Relaxed structures: Ti5Ge2Bi

In Ti5Ge2Bi, one Ge atom in 8 was replaced by Zn or As. All runs used one cell of 32 atoms, in which the atoms and the lattice relaxed.

Ti5Ge2Bi (Fmmm), relaxed in r2SCAN:
{"group": "Fmmm", "cell": {"a": 9.555, "b": 9.557, "c": 12.144}, "sites": [["Bi", "8f", 0.25, 0.25, 0.25], ["Ge", "8g", 0.1409, 0, 0], ["Ge", "8h", 0, 0.1409, 0.5], ["Ti", "8e", 0.25, 0.25, 0], ["Ti", "16m", 0, 0.1571, 0.145], ["Ti", "16n", 0.1571, 0, 0.3549]]}

Ti5Ge2Bi (Fmmm), relaxed in PBEsol:
{"group": "Fmmm", "cell": {"a": 9.489, "b": 9.491, "c": 12.029}, "sites": [["Bi", "8f", 0.25, 0.25, 0.25], ["Ge", "8g", 0.141, 0, 0], ["Ge", "8h", 0, 0.141, 0.5], ["Ti", "8e", 0.25, 0.25, 0], ["Ti", "16m", 0, 0.1571, 0.145], ["Ti", "16n", 0.1571, 0, 0.355]]}

Ti5Ge2Bi (Fmmm), relaxed in HSE06:
{"group": "Fmmm", "cell": {"a": 9.514, "b": 9.514, "c": 12.058}, "sites": [["Bi", "8f", 0.25, 0.25, 0.25], ["Ge", "8g", 0.1412, 0, 0], ["Ge", "8h", 0, 0.1413, 0.5], ["Ti", "8e", 0.25, 0.25, 0], ["Ti", "16m", 0, 0.1567, 0.147], ["Ti", "16n", 0.1564, 0, 0.3529]]}

Zn substituting for Ge in Ti5Ge2Bi (Fmmm), 1 in 8, relaxed in r2SCAN:
{"group": "Amm2", "cell": {"a": 9.598, "b": 12.047, "c": 9.589}, "sites": [["Bi", "8f", 0.2499, 0.2489, 0.5007], ["Ge", "2a", 0, 0, 0.1078], ["Ge", "2a", 0, 0, 0.3909], ["Ge", "2b", 0.5, 0, 0.8869], ["Ge", "4c", 0.1423, 0, 0.7496], ["Ge", "4c", 0.3586, 0, 0.2499], ["Ti", "4c", 0.2475, 0, 0.4986], ["Ti", "4c", 0.25, 0, 0.0003], ["Ti", "4d", 0, 0.1455, 0.5938], ["Ti", "4d", 0, 0.1461, 0.9062], ["Ti", "4e", 0.5, 0.1453, 0.4041], ["Ti", "4e", 0.5, 0.1463, 0.0938], ["Ti", "8f", 0.1561, 0.1457, 0.2496], ["Ti", "8f", 0.3432, 0.1472, 0.7525], ["Zn", "2b", 0.5, 0, 0.6106]]}

Zn substituting for Ge in Ti5Ge2Bi (Fmmm), 1 in 8, relaxed in PBEsol:
{"group": "Amm2", "cell": {"a": 9.534, "b": 11.908, "c": 9.531}, "sites": [["Bi", "8f", 0.2497, 0.249, 0.5007], ["Ge", "2a", 0, 0, 0.108], ["Ge", "2a", 0, 0, 0.3912], ["Ge", "2b", 0.5, 0, 0.8872], ["Ge", "4c", 0.1425, 0, 0.7496], ["Ge", "4c", 0.3587, 0, 0.25], ["Ti", "4c", 0.2478, 0, 0.4988], ["Ti", "4c", 0.25, 0, 0.0002], ["Ti", "4d", 0, 0.1456, 0.594], ["Ti", "4d", 0, 0.1459, 0.9061], ["Ti", "4e", 0.5, 0.1463, 0.4034], ["Ti", "4e", 0.5, 0.1466, 0.0937], ["Ti", "8f", 0.1561, 0.1459, 0.2499], ["Ti", "8f", 0.3431, 0.1475, 0.7524], ["Zn", "2b", 0.5, 0, 0.6099]]}

Zn substituting for Ge in Ti5Ge2Bi (Fmmm), 1 in 8, relaxed in HSE06:
{"group": "Amm2", "cell": {"a": 9.567, "b": 11.945, "c": 9.556}, "sites": [["Bi", "8f", 0.2497, 0.2482, 0.5013], ["Ge", "2a", 0, 0, 0.1075], ["Ge", "2a", 0, 0, 0.3899], ["Ge", "2b", 0.5, 0, 0.8888], ["Ge", "4c", 0.1433, 0, 0.7494], ["Ge", "4c", 0.3578, 0, 0.2493], ["Ti", "4c", 0.2457, 0, 0.4975], ["Ti", "4c", 0.2497, 0, 0.0002], ["Ti", "4d", 0, 0.1466, 0.5936], ["Ti", "4d", 0, 0.1478, 0.9057], ["Ti", "4e", 0.5, 0.148, 0.4003], ["Ti", "4e", 0.5, 0.1494, 0.0954], ["Ti", "8f", 0.1559, 0.1476, 0.2497], ["Ti", "8f", 0.3454, 0.1497, 0.7547], ["Zn", "2b", 0.5, 0, 0.6084]]}

As substituting for Ge in Ti5Ge2Bi (Fmmm), 1 in 8, relaxed in r2SCAN:
{"group": "Amm2", "cell": {"a": 9.543, "b": 12.141, "c": 9.557}, "sites": [["As", "2b", 0.5, 0, 0.6066], ["Bi", "8f", 0.2499, 0.2496, 0.9996], ["Ge", "2a", 0, 0, 0.1096], ["Ge", "2a", 0, 0, 0.3908], ["Ge", "2b", 0.5, 0, 0.8967], ["Ge", "4c", 0.1407, 0, 0.75], ["Ge", "4c", 0.3589, 0, 0.2497], ["Ti", "4c", 0.2497, 0, 0.9998], ["Ti", "4c", 0.2511, 0, 0.5004], ["Ti", "4d", 0, 0.145, 0.9069], ["Ti", "4d", 0, 0.1452, 0.5925], ["Ti", "4e", 0.5, 0.1454, 0.4067], ["Ti", "4e", 0.5, 0.1467, 0.0945], ["Ti", "8f", 0.1572, 0.1455, 0.2501], ["Ti", "8f", 0.3449, 0.1442, 0.7491]]}

As substituting for Ge in Ti5Ge2Bi (Fmmm), 1 in 8, relaxed in PBEsol:
{"group": "Amm2", "cell": {"a": 9.479, "b": 12.026, "c": 9.486}, "sites": [["As", "2b", 0.5, 0, 0.6073], ["Bi", "8f", 0.2501, 0.2496, 0.9994], ["Ge", "2a", 0, 0, 0.1093], ["Ge", "2a", 0, 0, 0.391], ["Ge", "2b", 0.5, 0, 0.8965], ["Ge", "4c", 0.1407, 0, 0.7499], ["Ge", "4c", 0.3587, 0, 0.2498], ["Ti", "4c", 0.2497, 0, 0.9998], ["Ti", "4c", 0.2513, 0, 0.5005], ["Ti", "4d", 0, 0.145, 0.9068], ["Ti", "4d", 0, 0.1452, 0.5926], ["Ti", "4e", 0.5, 0.1448, 0.4072], ["Ti", "4e", 0.5, 0.1465, 0.0947], ["Ti", "8f", 0.157, 0.1454, 0.25], ["Ti", "8f", 0.3449, 0.1439, 0.7489]]}

As substituting for Ge in Ti5Ge2Bi (Fmmm), 1 in 8, relaxed in HSE06:
{"group": "Amm2", "cell": {"a": 9.498, "b": 12.054, "c": 9.511}, "sites": [["As", "2b", 0.5, 0, 0.6069], ["Bi", "8f", 0.2499, 0.2495, 0.9993], ["Ge", "2a", 0, 0, 0.1094], ["Ge", "2a", 0, 0, 0.3916], ["Ge", "2b", 0.5, 0, 0.8966], ["Ge", "4c", 0.1408, 0, 0.7501], ["Ge", "4c", 0.3584, 0, 0.25], ["Ti", "4c", 0.2498, 0, 0], ["Ti", "4c", 0.2516, 0, 0.5008], ["Ti", "4d", 0, 0.1468, 0.9068], ["Ti", "4d", 0, 0.1474, 0.593], ["Ti", "4e", 0.5, 0.147, 0.4071], ["Ti", "4e", 0.5, 0.1485, 0.0948], ["Ti", "8f", 0.1565, 0.1477, 0.2498], ["Ti", "8f", 0.345, 0.1461, 0.7485]]}
